Relaxed structures: Sr3Bi2Se6

One point defect at a time was put into Sr3Bi2Se6: Se vacancy (next to 3 Bi and 3 Sr); Se vacancy (next to 6 Sr); Sr-on-Bi antisite. The perfect cell has 33 atoms. Its lattice was held, and the atoms relaxed.

Sr3Bi2Se6 (R-3m), relaxed in rVV10:
{"group": "R-3m", "cell": {"a": 4.359, "c": 61.452}, "sites": [["Bi", "6c", 0, 0, 0.0451], ["Se", "6c", 0, 0, 0.1366], ["Se", "6c", 0, 0, 0.3127], ["Se", "6c", 0, 0, 0.4102], ["Sr", "3b", 0, 0, 0.5], ["Sr", "6c", 0, 0, 0.2267]]}

A neutral Se vacancy (next to 3 Bi and 3 Sr) in Sr3Bi2Se6 (R-3m), 33-atom cell, relaxed in r2SCAN+D3(BJ):
32
Lattice="-6.4421 -3.7193 0 -6.4421 3.7193 0 2.1474 -1.2398 -20.4668" pbc="T T T"
Sr -4.295 2.48 -20.452
Sr -6.442 -1.24 -20.438
Sr -2.147 -1.24 -20.438
Se -4.295 -2.514 -18.579
Se -6.412 1.257 -18.579
Se -2.177 1.257 -18.579
Sr -4.295 -0.074 -16.754
Sr -8.525 0.037 -16.754
Sr -0.064 0.037 -16.753
Se -6.442 -1.24 -15.028
Se -2.148 -1.24 -15.028
Bi -4.295 -2.748 -13.135
Bi -6.21 1.374 -13.135
Bi -2.38 1.374 -13.135
Se -8.604 -0.008 -11.663
Se -4.295 0.017 -11.663
Se 0.014 -0.008 -11.662
Se -6.442 -1.24 -8.868
Se -2.147 -1.24 -8.868
Se -4.295 2.48 -8.868
Bi -4.294 -2.484 -7.41
Bi -6.438 1.242 -7.41
Bi -2.151 1.242 -7.41
Se -8.591 -0.001 -5.48
Se -4.295 0.002 -5.48
Se 0.001 -0.001 -5.479
Sr -6.442 -1.24 -3.665
Sr -2.147 -1.239 -3.665
Sr -4.295 2.48 -3.664
Se -4.29 -2.476 -1.803
Se -6.442 1.234 -1.803
Se -2.152 1.242 -1.803

A neutral Se vacancy (next to 3 Bi and 3 Sr) in Sr3Bi2Se6 (R-3m), 33-atom cell, relaxed in rVV10:
32
Lattice="-6.5379 -3.7746 0 -6.5379 3.7746 0 2.1793 -1.2582 -20.4839" pbc="T T T"
Sr -6.538 -1.258 -20.457
Sr -2.179 -1.258 -20.457
Sr -4.359 2.516 -20.47
Se -4.359 -2.552 -18.581
Se -6.507 1.276 -18.581
Se -2.21 1.276 -18.581
Sr -4.359 -0.078 -16.749
Sr -8.65 0.039 -16.749
Sr -0.067 0.039 -16.749
Se -6.538 -1.258 -15.002
Se -2.18 -1.258 -15.002
Bi -4.359 -2.755 -13.077
Bi -6.331 1.378 -13.077
Bi -2.387 1.378 -13.077
Se -8.718 0 -11.568
Se -4.359 0.001 -11.568
Se 0.001 0 -11.568
Se -6.538 -1.258 -8.986
Se -2.179 -1.258 -8.986
Se -4.358 2.516 -8.995
Bi -4.358 -2.523 -7.482
Bi -6.532 1.261 -7.482
Bi -2.185 1.261 -7.482
Se -8.72 -0.001 -5.507
Se -4.359 0.003 -5.507
Se 0.003 -0.002 -5.506
Sr -6.538 -1.259 -3.691
Sr -2.179 -1.258 -3.691
Sr -4.359 2.517 -3.689
Se -4.354 -2.513 -1.81
Se -6.538 1.252 -1.81
Se -2.183 1.26 -1.81

A neutral Se vacancy (next to 6 Sr) in Sr3Bi2Se6 (R-3m), 33-atom cell, spin-polarized, relaxed in r2SCAN+D3(BJ):
32
Lattice="-6.4421 -3.7193 0 -6.4421 3.7193 0 2.1474 -1.2398 -20.4668" pbc="T T T"
Se -4.295 -2.48 -18.635
Se -2.147 1.24 -18.635
Sr -8.583 0.003 -16.783
Sr -4.3 0.003 -16.783
Sr 0 -0.007 -16.783
Se -10.733 -1.238 -15.002
Se -6.442 -1.244 -15.002
Se -2.151 -1.238 -15.002
Bi -4.295 -2.48 -13.064
Bi -6.442 1.24 -13.066
Bi -2.147 1.24 -13.064
Se -8.588 0.001 -11.617
Se -4.296 0.001 -11.617
Se 0 -0.001 -11.617
Se -6.442 -1.239 -8.854
Se -2.147 -1.24 -8.855
Se -4.295 2.479 -8.854
Bi -4.295 -2.479 -7.403
Bi -6.442 1.24 -7.402
Bi -2.148 1.24 -7.403
Se -8.59 0.001 -5.485
Se -4.294 -0.001 -5.485
Se -0.001 0 -5.485
Sr -6.442 -1.24 -3.683
Sr -2.147 -1.24 -3.68
Sr -4.295 2.48 -3.683
Se -8.589 -2.476 -1.812
Se -4.298 -2.481 -1.812
Se -6.439 1.238 -1.812
Sr -8.589 0.007 0
Sr -4.289 -0.003 0
Sr -0.006 -0.003 0

A neutral Se vacancy (next to 6 Sr) in Sr3Bi2Se6 (R-3m), 33-atom cell, spin-polarized, relaxed in rVV10:
32
Lattice="-6.5379 -3.7746 0 -6.5379 3.7746 0 2.1793 -1.2582 -20.4839" pbc="T T T"
Se -4.359 -2.516 -18.646
Se -2.179 1.258 -18.646
Sr -6.538 -3.773 -16.774
Sr -8.718 -0.001 -16.774
Sr -4.357 -0.001 -16.773
Se -6.537 -1.256 -15.002
Se -2.177 -1.26 -15.001
Se -4.36 2.515 -15.002
Bi -4.358 -2.517 -13.015
Bi -6.538 1.258 -13.018
Bi -2.179 1.258 -13.015
Se -8.717 0 -11.526
Se -4.358 -0.001 -11.526
Se 0 0 -11.526
Se -6.538 -1.257 -8.962
Se -2.179 -1.258 -8.962
Se -4.359 2.516 -8.962
Bi -4.359 -2.516 -7.468
Bi -6.539 1.259 -7.467
Bi -2.18 1.259 -7.468
Se -8.718 0 -5.505
Se -4.358 0 -5.505
Se -0.001 0.001 -5.505
Sr -6.538 -1.258 -3.704
Sr -2.179 -1.258 -3.702
Sr -4.359 2.516 -3.704
Se -4.358 -2.516 -1.818
Se -6.538 1.258 -1.818
Se -2.179 1.258 -1.818
Sr -6.536 -3.774 -0.004
Sr -8.717 -0.002 -0.004
Sr -4.36 0.001 -0.004

A neutral Sr-on-Bi antisite in Sr3Bi2Se6 (R-3m), 33-atom cell, relaxed in r2SCAN+D3(BJ):
33
Lattice="-6.4421 -3.7193 0 -6.4421 3.7193 0 2.1474 -1.2398 -20.4668" pbc="T T T"
Sr -6.443 -1.238 -20.457
Sr -2.144 -1.242 -20.457
Sr 2.145 -1.239 -20.457
Se -4.295 -2.479 -18.654
Se -2.148 1.24 -18.654
Se -6.442 1.24 -18.65
Sr -6.442 -3.709 -16.785
Sr -8.598 -0.005 -16.785
Sr -4.286 -0.005 -16.785
Se -6.443 -1.223 -14.99
Se -2.133 -1.248 -14.991
Se -4.31 2.471 -14.99
Sr -6.443 1.24 -13.056
Bi -4.296 -2.479 -13.042
Bi -2.149 1.24 -13.042
Se -6.443 -3.471 -11.562
Se -8.805 -0.123 -11.562
Se -4.081 -0.123 -11.562
Se -2.113 -1.26 -8.866
Se -6.441 -1.201 -8.866
Se -4.328 2.46 -8.866
Bi -4.294 -2.48 -7.412
Bi -6.441 1.239 -7.399
Bi -2.146 1.239 -7.412
Se -6.442 -3.693 -5.515
Se -8.612 -0.014 -5.515
Se -4.271 -0.014 -5.515
Sr -6.442 -1.234 -3.662
Sr -2.142 -1.243 -3.662
Sr -4.299 2.477 -3.662
Se -4.295 -2.48 -1.858
Se -6.441 1.239 -1.855
Se -2.147 1.24 -1.858

A neutral Sr-on-Bi antisite in Sr3Bi2Se6 (R-3m), 33-atom cell, relaxed in rVV10:
33
Lattice="-6.5379 -3.7746 0 -6.5379 3.7746 0 2.1793 -1.2582 -20.4839" pbc="T T T"
Sr -6.539 -1.256 -20.468
Sr -2.176 -1.26 -20.468
Sr 2.177 -1.258 -20.468
Se -4.359 -2.516 -18.661
Se -6.538 1.258 -18.656
Se -2.18 1.258 -18.661
Sr -6.538 -3.763 -16.779
Sr -8.728 -0.006 -16.779
Sr -4.348 -0.006 -16.779
Se -2.163 -1.267 -14.985
Se -6.538 -1.24 -14.985
Se -4.375 2.508 -14.985
Sr -6.539 1.259 -13.057
Bi -4.36 -2.515 -13
Bi -2.181 1.259 -13
Se -6.539 -3.574 -11.489
Se -8.891 -0.099 -11.489
Se -4.187 -0.099 -11.489
Se -2.15 -1.275 -8.967
Se -6.537 -1.227 -8.967
Se -4.385 2.5 -8.967
Bi -4.357 -2.517 -7.467
Bi -6.537 1.258 -7.475
Bi -2.178 1.257 -7.467
Se -6.538 -3.751 -5.532
Se -8.738 -0.012 -5.532
Se -4.337 -0.012 -5.532
Sr -6.538 -1.253 -3.674
Sr -2.175 -1.261 -3.674
Sr -4.363 2.514 -3.674
Se -4.359 -2.517 -1.862
Se -6.537 1.258 -1.861
Se -2.179 1.259 -1.862
